Relaxed structures from a DFT study of the (-201) twin boundary in monoclinic ZrO2

They can include metastable forms and reference structures, such as a clean host or a free molecule. Learned potentials proposed many of the starting structures, and made any amorphous part.

One form of the boundary (104 O and 52 Zr atoms), relaxed in r2SCAN:
156
Lattice="5.2251 0 0 0 11.0568 0 0 0 32.9675" pbc="T T T"
O 3.882 0.179 0.195
Zr 2.392 1.719 0.387
O 1.766 3.785 0.49
O 4.377 4.881 0.743
Zr 5.007 6.968 0.827
O 1.271 8.525 1.028
O 3.97 8.889 1.416
Zr 0.231 10.431 1.624
O 0.849 1.442 1.721
O 3.477 2.507 1.968
Zr 2.82 4.573 2.063
O 1.337 6.123 2.204
O 3.847 6.503 2.602
Zr 2.386 8.078 2.822
O 1.798 10.178 2.925
O 4.414 0.177 3.242
Zr 5.015 2.23 3.306
O 1.282 3.728 3.48
O 3.96 4.117 3.883
Zr 0.188 5.692 3.966
O 0.819 7.785 4.065
O 3.438 8.896 4.407
Zr 2.869 10.905 4.553
O 1.389 1.449 4.775
O 3.969 1.8 5.241
O 1.692 5.346 5.304
Zr 2.434 3.335 5.358
O 4.309 6.519 5.438
Zr 4.989 8.526 5.74
O 1.259 10.166 5.849
Zr 0.375 0.889 6.529
O 3.958 10.456 6.465
Zr 2.749 6.289 6.753
O 1.366 7.807 6.801
O 1.311 2.744 7.005
O 3.372 4.312 6.98
O 3.86 7.926 7.497
Zr 2.339 9.319 7.763
O 1.505 0.155 8.11
O 1.505 5.683 8.373
Zr 2.339 3.79 8.721
O 3.86 2.397 8.987
O 1.311 8.272 9.479
O 3.372 9.84 9.504
Zr 2.749 0.76 9.731
O 1.366 2.279 9.683
O 3.958 4.928 10.019
Zr 0.375 6.418 9.955
O 1.259 4.637 10.635
Zr 4.989 2.997 10.743
O 4.309 0.99 11.046
Zr 2.434 8.863 11.126
O 3.969 7.329 11.243
O 1.692 10.874 11.18
O 1.389 6.977 11.709
Zr 2.869 5.377 11.931
O 3.438 3.367 12.077
O 0.819 2.257 12.418
Zr 0.188 0.164 12.518
O 3.96 9.645 12.601
O 1.282 9.257 13.004
O 4.414 5.706 13.242
Zr 5.015 7.758 13.178
O 1.798 4.649 13.559
Zr 2.386 2.55 13.662
O 3.847 0.974 13.882
O 1.337 0.594 14.28
Zr 2.82 10.101 14.421
O 3.477 8.036 14.516
O 0.849 6.97 14.762
Zr 0.231 4.903 14.86
O 3.97 3.36 15.068
O 1.271 2.997 15.455
Zr 5.007 1.44 15.657
O 4.377 10.409 15.741
O 1.766 9.313 15.993
Zr 2.392 7.248 16.097
O 3.882 5.708 16.289
O 1.343 5.349 16.678
Zr 2.833 3.809 16.871
O 3.459 1.743 16.974
O 0.848 0.648 17.226
Zr 0.219 9.617 17.311
O 3.954 8.06 17.512
O 1.255 7.696 17.9
Zr 4.994 6.154 18.107
O 4.376 4.087 18.205
Zr 2.405 0.956 18.547
O 1.748 3.021 18.452
O 3.888 10.463 18.687
O 1.378 10.082 19.085
Zr 2.839 8.507 19.306
O 3.427 6.408 19.408
O 0.811 5.351 19.726
Zr 0.21 3.299 19.79
O 3.944 1.8 19.963
O 1.265 1.412 20.366
Zr 5.037 10.893 20.45
O 4.406 8.8 20.549
O 1.787 7.689 20.89
Zr 2.356 5.68 21.037
O 3.836 4.08 21.259
O 1.256 3.728 21.724
O 3.534 0.182 21.787
Zr 2.791 2.193 21.842
O 0.916 10.067 21.921
Zr 0.236 8.059 22.224
O 3.967 6.42 22.333
O 1.267 6.129 22.949
Zr 4.85 4.639 23.013
Zr 2.476 10.297 23.237
O 3.859 8.778 23.284
O 1.854 1.216 23.464
O 3.914 2.784 23.488
O 1.365 8.659 23.981
Zr 2.886 7.266 24.247
O 3.72 5.374 24.594
O 3.72 10.902 24.857
Zr 2.886 1.738 25.205
O 1.365 3.131 25.47
O 1.854 6.745 25.988
O 3.914 8.313 25.963
O 3.859 3.25 26.167
Zr 2.476 4.768 26.215
Zr 4.85 10.168 26.439
O 1.267 0.6 26.502
O 3.967 0.891 27.118
Zr 0.236 2.531 27.227
O 0.916 4.538 27.53
Zr 2.791 7.722 27.61
O 3.534 5.711 27.664
O 1.256 9.257 27.727
O 3.836 9.608 28.192
Zr 2.356 0.152 28.414
O 1.787 2.161 28.561
O 4.406 3.271 28.902
Zr 5.037 5.365 29.002
O 1.265 6.94 29.085
O 3.944 7.328 29.488
Zr 0.21 8.827 29.662
O 0.811 10.879 29.725
O 3.427 0.879 30.043
Zr 2.839 2.979 30.146
O 1.378 4.554 30.366
O 3.888 4.934 30.764
Zr 2.405 6.484 30.904
O 1.748 8.55 30.999
O 4.376 9.615 31.246
Zr 4.994 0.626 31.344
O 1.255 2.168 31.552
O 3.954 2.531 31.939
Zr 0.219 4.088 32.141
O 0.848 6.176 32.225
O 3.459 7.272 32.477
Zr 2.833 9.337 32.58
O 1.343 10.877 32.773

One form of the boundary (96 O and 48 Zr atoms), relaxed in r2SCAN:
144
Lattice="5.2251 0 0 0 11.0568 0 0.82 5.4293 31.106" pbc="T T T"
O 1.34 5.711 0.152
Zr 2.831 7.252 0.437
O 3.49 9.299 0.54
O 0.881 10.435 0.724
Zr 0.204 1.428 0.8
O 3.948 2.982 1.024
O 1.263 3.358 1.369
Zr 5.009 4.922 1.641
O 4.305 6.946 1.833
O 1.681 8.094 1.944
Zr 2.407 10.089 2.096
O 3.885 0.594 2.203
O 1.328 0.957 2.617
Zr 2.798 2.522 2.752
O 3.612 4.517 3.057
O 0.952 5.794 3.154
Zr 0.24 7.751 3.4
O 3.95 9.335 3.521
O 1.353 9.615 3.993
Zr 5.046 11.161 4.003
O 1.62 3.45 4.172
O 4.053 1.989 4.282
Zr 2.37 5.376 4.624
O 3.873 7.039 4.813
O 1.276 7.225 5.335
O 1.032 1.095 5.377
Zr 5.307 3.092 5.409
Zr 2.943 8.88 5.54
O 3.956 4.669 5.76
O 4.325 10.412 5.807
O 1.222 4.763 6.399
Zr 4.951 6.239 6.575
O 4.922 2.328 7.198
O 3.88 7.954 7.209
O 1.949 9.752 7.181
Zr 0.581 11.302 7.167
O 4.553 5.154 8.414
O 4.459 10.691 8.606
Zr 0.434 3.4 8.72
O 1.328 12.316 8.793
Zr 3.209 9.037 8.956
O 1.77 7.502 9.205
O 2.139 3.864 9.733
Zr 2.945 5.844 9.828
O 4.233 7.455 9.831
O 4.602 2.465 10.084
Zr 5.435 11.489 10.321
O 1.728 9.944 10.363
O 4.376 9.722 10.932
Zr 0.652 8.055 10.966
O 1.382 6.061 11.243
O 3.947 4.921 11.341
Zr 3.174 2.902 11.497
O 1.722 12.388 11.644
O 4.248 12.074 12.085
Zr 2.823 10.436 12.255
O 2.153 8.434 12.405
O 4.786 7.301 12.622
Zr 5.446 5.281 12.734
O 1.671 3.686 12.884
O 4.341 3.34 13.262
Zr 0.6 12.832 13.491
O 1.231 10.788 13.567
Zr 3.243 7.616 13.935
O 3.86 9.696 13.858
O 1.772 6.049 14.157
O 4.302 5.683 14.54
Zr 2.818 4.145 14.721
O 2.166 13.138 14.811
O 4.781 12.061 15.068
Zr 5.424 9.972 15.159
O 1.673 8.426 15.366
O 4.372 8.06 15.74
Zr 0.621 6.514 15.947
O 1.264 4.425 16.038
O 3.879 3.348 16.295
Zr 3.227 12.341 16.385
O 1.743 10.803 16.566
O 4.273 10.438 16.949
O 2.185 6.79 17.248
Zr 2.802 8.87 17.171
O 4.814 5.698 17.539
Zr 5.445 3.654 17.615
O 1.704 13.146 17.844
O 4.374 12.8 18.222
Zr 0.6 11.205 18.372
O 1.259 9.185 18.484
O 3.892 8.052 18.701
Zr 3.222 6.05 18.851
O 1.797 4.413 19.021
O 4.323 4.098 19.462
Zr 2.871 13.584 19.608
O 2.098 11.565 19.765
O 4.663 10.426 19.862
Zr 5.393 8.431 20.139
O 1.669 6.764 20.174
O 4.317 6.542 20.743
Zr 0.611 4.997 20.785
O 1.443 14.021 21.022
O 1.812 9.031 21.275
Zr 3.1 10.643 21.278
O 3.906 12.622 21.373
O 4.275 8.984 21.901
Zr 2.836 7.45 22.15
O 4.717 4.17 22.313
Zr 5.611 13.086 22.385
O 1.586 5.795 22.5
O 1.492 11.332 22.692
Zr 5.464 5.184 23.939
O 4.096 6.734 23.925
O 2.165 8.532 23.897
O 1.123 14.158 23.908
Zr 1.094 10.247 24.531
O 4.823 11.723 24.707
O 1.72 6.074 25.299
O 2.089 11.817 25.346
Zr 3.102 7.606 25.566
Zr 0.738 13.394 25.697
O 5.014 15.391 25.729
O 4.769 9.261 25.771
O 2.172 9.447 26.293
Zr 3.675 11.11 26.482
O 1.992 14.497 26.824
O 4.425 13.036 26.934
Zr 0.999 5.325 27.103
O 4.692 6.871 27.113
O 2.096 7.151 27.585
Zr 5.805 8.735 27.706
O 5.093 10.692 27.952
O 2.433 11.969 28.049
Zr 3.247 13.965 28.354
O 4.717 15.529 28.489
O 2.16 15.892 28.903
Zr 3.638 6.397 29.01
O 4.364 8.392 29.162
O 1.74 9.54 29.273
Zr 1.036 11.564 29.465
O 4.782 13.128 29.737
O 2.097 13.504 30.082
Zr 5.841 15.058 30.306
O 5.164 6.051 30.382
O 2.555 7.187 30.566
Zr 3.214 9.234 30.669
O 4.705 10.775 30.954

One form of the boundary (104 O and 52 Zr atoms), relaxed in r2SCAN:
156
Lattice="5.2251 0 0 0 11.0568 0 0.5015 0 33.0473" pbc="T T T"
O 1.346 5.707 0.192
Zr 2.822 7.259 0.399
O 3.46 9.34 0.495
O 0.854 10.417 0.745
Zr 0.212 1.422 0.827
O 3.952 2.971 1.007
O 1.254 3.334 1.39
Zr 5.014 4.906 1.613
O 4.379 6.988 1.709
O 1.764 8.07 1.985
Zr 2.42 10.111 2.081
O 3.906 0.599 2.262
O 1.37 0.963 2.648
Zr 2.811 2.55 2.787
O 3.426 4.631 2.875
O 0.845 5.722 3.172
Zr 0.201 7.745 3.298
O 3.958 9.325 3.496
O 1.281 9.665 3.944
Zr 5.057 0.181 4.056
O 4.379 2.24 4.085
O 1.705 3.377 4.301
Zr 2.411 5.327 4.545
O 3.835 7.058 4.714
O 1.315 7.226 5.173
Zr 2.806 8.835 5.346
O 3.627 10.814 5.453
O 4.168 4.762 5.552
O 0.909 1.126 5.678
Zr 0.112 3.082 5.667
O 1.42 4.673 6.536
Zr 5.024 6.44 6.486
O 3.678 2.482 6.836
O 4.158 8.371 6.846
Zr 2.511 0.659 6.906
O 1.6 9.791 6.956
O 0.992 7.271 8.021
Zr 2.794 3.797 8.207
O 4.15 5.397 8.155
Zr 5.295 9.326 8.317
O 3.938 10.925 8.368
O 1.871 1.742 8.502
O 1.263 4.263 9.568
Zr 0.352 6.187 9.617
O 3.93 2.843 9.678
O 4.41 8.01 9.687
Zr 3.065 0.912 10.038
O 1.443 10.201 9.987
O 1.955 6.654 10.845
Zr 2.751 8.61 10.857
O 3.92 10.29 10.972
O 4.462 5.286 11.071
Zr 5.282 3.306 11.178
O 1.548 1.698 11.351
O 4.253 1.53 11.81
Zr 0.452 10.856 11.978
O 1.158 8.905 12.223
O 3.709 7.769 12.439
Zr 3.032 5.709 12.468
O 1.582 4.136 12.58
O 4.13 3.796 13.028
Zr 2.663 2.217 13.225
O 2.018 0.194 13.351
O 4.663 10.16 13.648
Zr 5.278 8.079 13.736
O 1.493 6.492 13.876
O 4.182 6.127 14.262
Zr 0.444 4.583 14.442
O 1.1 2.541 14.539
O 3.709 1.459 14.814
Zr 3.075 10.435 14.911
O 1.609 8.863 15.134
O 4.136 8.5 15.517
Zr 2.651 6.95 15.696
O 2.009 4.888 15.779
O 4.629 3.811 16.028
Zr 5.266 1.731 16.125
O 1.517 0.179 16.332
O 4.21 10.878 16.715
Zr 0.46 9.326 16.922
O 1.098 7.246 17.019
O 3.718 6.169 17.268
Zr 3.075 4.107 17.351
O 1.591 2.557 17.53
O 4.117 2.194 17.913
Zr 2.652 0.622 18.137
O 2.017 9.597 18.233
O 4.627 8.515 18.509
Zr 5.283 6.474 18.605
O 1.545 4.93 18.785
O 4.233 4.565 19.172
Zr 0.449 2.978 19.311
O 1.064 0.897 19.399
O 3.709 10.863 19.696
Zr 3.064 8.84 19.822
O 1.596 7.26 20.019
O 4.144 6.92 20.467
O 2.017 3.288 20.609
Zr 2.695 5.348 20.579
O 4.569 2.152 20.825
Zr 5.275 0.201 21.069
O 1.473 9.527 21.237
O 4.178 9.359 21.696
Zr 0.444 7.751 21.87
O 1.265 5.771 21.977
O 1.806 0.767 22.075
Zr 2.975 2.446 22.191
O 3.772 4.403 22.202
Zr 2.662 10.145 23.009
O 4.283 0.856 23.06
O 1.316 3.047 23.36
Zr 5.375 4.87 23.43
O 1.796 8.214 23.37
O 4.463 6.794 23.48
O 3.856 9.314 24.545
O 1.789 0.131 24.679
Zr 0.432 1.731 24.731
Zr 2.933 7.26 24.84
O 1.576 5.66 24.892
O 4.734 3.786 25.026
O 4.127 1.266 26.091
Zr 3.215 10.398 26.141
O 1.569 2.685 26.201
O 2.049 8.575 26.211
O 4.307 6.384 26.511
Zr 0.703 4.617 26.562
Zr 5.615 7.975 27.38
O 4.818 9.931 27.369
O 1.558 6.295 27.495
O 2.1 0.243 27.594
Zr 2.921 2.222 27.701
O 4.412 3.83 27.875
O 1.892 3.999 28.334
Zr 3.315 5.729 28.502
O 4.021 7.68 28.746
O 1.347 8.816 28.962
Zr 0.67 10.876 28.992
O 4.446 1.392 29.104
O 1.769 1.732 29.552
Zr 5.526 3.312 29.749
O 4.881 5.335 29.875
O 2.301 6.426 30.172
Zr 2.916 8.506 30.26
O 4.357 10.093 30.399
O 1.82 10.458 30.786
Zr 3.307 0.946 30.966
O 3.963 2.987 31.062
O 1.348 4.069 31.338
Zr 0.713 6.15 31.434
O 4.473 7.722 31.658
O 1.774 8.085 32.041
Zr 5.515 9.635 32.22
O 4.872 0.64 32.303
O 2.267 1.717 32.552
Zr 2.905 3.798 32.649
O 4.38 5.35 32.856

One form of the boundary (96 O and 48 Zr atoms), relaxed in r2SCAN:
144
Lattice="5.2251 0 0 0 11.0568 0 0.0075 -4.7265 30.5772" pbc="T T T"
O 1.345 5.705 0.189
Zr 2.819 7.254 0.395
O 3.451 9.334 0.48
O 0.842 10.414 0.749
Zr 0.208 1.432 0.824
O 3.952 2.987 1.025
O 1.254 3.344 1.404
Zr 5.018 4.912 1.621
O 4.387 6.987 1.705
O 1.76 8.052 1.973
Zr 2.417 10.096 2.069
O 3.898 0.611 2.245
O 1.368 0.97 2.639
Zr 2.806 2.565 2.809
O 3.427 4.644 2.898
O 0.852 5.719 3.19
Zr 0.186 7.728 3.312
O 3.949 9.309 3.464
O 1.265 9.638 3.902
Zr 5.062 0.175 3.997
O 4.356 2.256 4.109
O 1.717 3.39 4.361
Zr 2.427 5.339 4.562
O 3.828 7.033 4.69
O 1.309 7.196 5.248
Zr 2.784 8.824 5.33
O 3.595 -0.23 5.364
O 0.883 1.107 5.585
O 4.161 4.767 5.634
Zr 0.108 3.069 5.726
Zr 5.011 6.437 6.584
Zr 2.536 0.731 6.741
O 1.384 4.645 6.664
O 4.147 8.355 6.794
O 1.552 9.81 6.815
O 3.669 2.515 6.874
O 3.758 -0.133 8.254
O 1.539 1.928 8.26
Zr 2.697 3.844 8.252
O 3.995 5.469 8.256
O 0.74 7.26 8.256
Zr 0.089 9.353 8.258
O 3.677 2.517 9.631
O 1.553 -1.244 9.7
O 4.146 8.352 9.717
Zr 2.546 0.733 9.775
O 1.389 4.645 9.846
Zr 5.014 6.438 9.93
Zr 0.114 3.067 10.778
O 0.898 1.109 10.934
O 4.167 4.767 10.879
O 3.61 -0.237 11.141
Zr 2.785 8.825 11.185
O 1.312 7.196 11.262
O 3.831 7.035 11.825
Zr 2.43 5.338 11.943
O 1.715 3.392 12.152
O 4.353 2.252 12.391
Zr 5.07 0.174 12.517
O 1.27 -1.419 12.613
O 3.953 -1.746 13.051
Zr 0.183 7.732 13.204
O 0.85 5.72 13.317
O 3.426 4.647 13.609
Zr 2.81 2.561 13.697
O 1.373 0.966 13.879
O 3.905 0.611 14.264
Zr 2.43 -0.958 14.455
O 1.774 8.051 14.531
O 4.396 6.993 14.817
Zr 5.022 4.916 14.876
O 1.264 3.343 15.108
O 3.969 2.987 15.469
Zr 0.211 1.414 15.701
O 0.837 -0.663 15.76
O 3.458 -1.721 16.046
Zr 2.802 7.288 16.122
O 1.328 5.72 16.313
O 3.859 5.364 16.698
Zr 2.423 3.77 16.88
O 1.807 1.684 16.968
O 4.382 0.61 17.26
Zr 5.049 -1.402 17.373
O 1.28 8.076 17.526
O 3.962 7.749 17.964
Zr 0.162 6.156 18.06
O 0.879 4.078 18.186
O 3.517 2.938 18.425
Zr 2.803 0.992 18.634
O 1.401 -0.705 18.752
O 3.92 -0.865 19.315
Zr 2.448 -2.495 19.392
O 1.623 6.567 19.436
O 4.335 5.222 19.643
O 1.066 1.563 19.698
Zr 5.119 3.263 19.799
Zr 0.218 -0.108 20.648
O 3.844 1.685 20.731
Zr 2.687 5.597 20.802
O 1.087 -2.022 20.86
O 1.556 3.813 20.946
O 3.679 7.574 20.877
Zr 5.144 -3.022 22.319
O 4.493 -0.93 22.322
O 1.238 0.862 22.321
Zr 2.536 2.486 22.325
O 3.693 4.402 22.317
O 1.475 6.463 22.323
O 1.563 3.815 23.703
O 3.681 -3.48 23.763
O 1.086 -2.025 23.783
Zr 2.697 5.599 23.836
O 3.848 1.685 23.913
Zr 0.221 -0.107 23.994
O 1.071 1.564 24.943
Zr 5.124 3.261 24.851
O 4.349 5.224 24.993
Zr 2.449 -2.494 25.247
O 1.638 6.561 25.213
O 3.923 -0.866 25.329
O 1.404 -0.703 25.887
Zr 2.805 0.992 26.015
O 3.516 2.94 26.216
O 0.877 4.074 26.468
Zr 0.171 6.155 26.58
O 3.968 -3.308 26.675
O 1.283 -2.978 27.113
Zr 5.047 -1.398 27.265
O 4.38 0.611 27.388
O 1.806 1.686 27.679
Zr 2.426 3.765 27.769
O 3.865 5.36 27.938
O 1.335 5.719 28.332
Zr 2.816 -3.766 28.508
O 3.472 -1.722 28.604
O 0.846 -0.657 28.872
Zr 0.215 1.418 28.957
O 3.979 2.986 29.173
O 1.281 3.344 29.552
O 4.39 -4.084 29.828
Zr 5.024 4.898 29.753
O 1.782 -3.003 30.097
Zr 2.414 -0.924 30.182
O 3.888 0.625 30.388

The cleaved cell (104 O and 52 Zr atoms), relaxed in r2SCAN:
156
Lattice="5.2251 0 0 0 11.0568 0 0 0 45.9675" pbc="T T F"
O 1.189 5.477 6.645
O 3.799 2.522 7.25
Zr 2.307 4.01 7.339
O 1.293 2.279 7.656
O 3.331 9.901 7.685
Zr 2.844 0.724 7.932
O 1.096 8.173 7.882
Zr 0.339 6.415 8.281
O 3.879 4.959 8.362
Zr 4.98 2.953 8.982
O 1.255 4.559 9.025
Zr 2.407 8.896 9.178
O 1.587 10.894 9.248
O 4.23 1.004 9.296
O 3.939 7.329 9.534
O 1.377 6.904 10.067
Zr 2.876 5.43 10.315
O 3.484 3.381 10.356
O 0.901 2.193 10.563
Zr 0.229 0.132 10.757
O 3.984 9.671 10.846
O 1.307 9.31 11.199
Zr 5.045 7.795 11.408
O 4.42 5.728 11.561
Zr 2.403 2.535 11.913
O 1.802 4.614 11.864
O 3.88 0.984 12.115
O 1.355 0.597 12.504
Zr 2.849 10.094 12.645
O 3.503 8.051 12.77
O 0.874 6.982 13.018
Zr 0.237 4.909 13.156
O 3.98 3.357 13.328
O 1.282 2.976 13.717
Zr 5.016 1.435 13.913
O 4.391 10.417 13.989
O 1.776 9.321 14.229
Zr 2.406 7.263 14.343
O 3.893 5.711 14.555
O 1.355 5.35 14.944
Zr 2.844 3.806 15.131
O 3.477 1.745 15.236
O 0.867 0.646 15.476
Zr 0.237 9.62 15.557
O 3.971 8.068 15.77
O 1.272 7.705 16.15
Zr 5.006 6.163 16.37
O 4.386 4.091 16.464
O 1.758 3.02 16.708
Zr 2.418 0.955 16.805
O 3.903 10.467 16.943
O 1.391 10.086 17.339
Zr 2.853 8.513 17.561
O 3.442 6.414 17.669
Zr 0.222 3.302 18.048
O 0.825 5.354 17.983
O 3.956 1.803 18.221
O 1.278 1.414 18.624
Zr 5.049 10.895 18.706
O 4.417 8.805 18.809
O 1.797 7.693 19.144
Zr 2.368 5.685 19.296
O 3.848 4.084 19.517
O 3.549 0.187 20.046
O 1.268 3.732 19.982
Zr 2.804 2.197 20.099
O 0.932 10.069 20.177
Zr 0.25 8.064 20.482
O 3.979 6.424 20.591
O 1.279 6.133 21.205
Zr 4.863 4.644 21.27
O 3.873 8.783 21.543
Zr 2.49 10.301 21.494
O 1.866 1.22 21.721
O 3.926 2.789 21.746
O 1.379 8.663 22.238
Zr 2.901 7.272 22.507
O 3.733 5.378 22.852
O 3.733 10.906 23.116
Zr 2.901 1.743 23.461
O 1.379 3.135 23.729
O 1.866 6.748 24.246
O 3.926 8.317 24.221
O 3.873 3.254 24.424
Zr 2.49 4.772 24.473
Zr 4.863 10.172 24.698
O 1.279 0.605 24.762
O 3.979 0.896 25.377
Zr 0.25 2.535 25.486
O 0.932 4.541 25.79
O 3.549 5.715 25.921
Zr 2.804 7.725 25.869
O 1.268 9.26 25.986
O 3.848 9.612 26.451
Zr 2.368 0.157 26.672
O 1.797 2.164 26.823
O 4.417 3.277 27.159
Zr 5.049 5.367 27.262
O 1.278 6.942 27.344
O 3.956 7.332 27.747
Zr 0.222 8.83 27.92
O 0.825 10.882 27.985
O 3.442 0.886 28.299
Zr 2.853 2.984 28.407
O 1.391 4.557 28.628
O 3.903 4.938 29.025
Zr 2.418 6.484 29.162
O 1.758 8.549 29.259
O 4.386 9.62 29.503
Zr 5.006 0.634 29.598
O 1.272 2.176 29.817
O 3.971 2.539 30.197
Zr 0.237 4.092 30.41
O 0.867 6.174 30.492
O 3.477 7.273 30.732
Zr 2.844 9.335 30.836
O 1.355 10.878 31.023
O 3.893 0.183 31.412
Zr 2.406 1.735 31.624
O 1.776 3.793 31.739
O 4.391 4.889 31.979
Zr 5.016 6.964 32.054
O 1.282 8.504 32.25
O 3.98 8.885 32.64
Zr 0.237 10.438 32.811
O 0.874 1.453 32.949
O 3.503 2.522 33.198
Zr 2.849 4.566 33.323
O 1.355 6.126 33.463
O 3.88 6.512 33.853
Zr 2.403 8.063 34.054
O 1.802 10.143 34.103
O 4.42 0.2 34.407
Zr 5.045 2.267 34.559
O 1.307 3.782 34.769
O 3.984 4.142 35.122
Zr 0.229 5.66 35.211
O 0.901 7.721 35.404
O 3.484 8.91 35.611
Zr 2.876 10.958 35.653
O 1.377 1.375 35.901
O 3.939 1.801 36.433
O 1.587 5.366 36.72
O 4.23 6.532 36.672
Zr 2.407 3.368 36.79
O 1.255 10.088 36.942
Zr 4.98 8.481 36.986
O 3.879 10.487 37.605
Zr 0.339 0.886 37.686
Zr 2.844 6.252 38.036
O 1.096 2.645 38.086
O 3.331 4.373 38.283
O 1.293 7.807 38.312
Zr 2.307 9.539 38.628
O 3.799 8.051 38.718
O 1.189 11.006 39.322
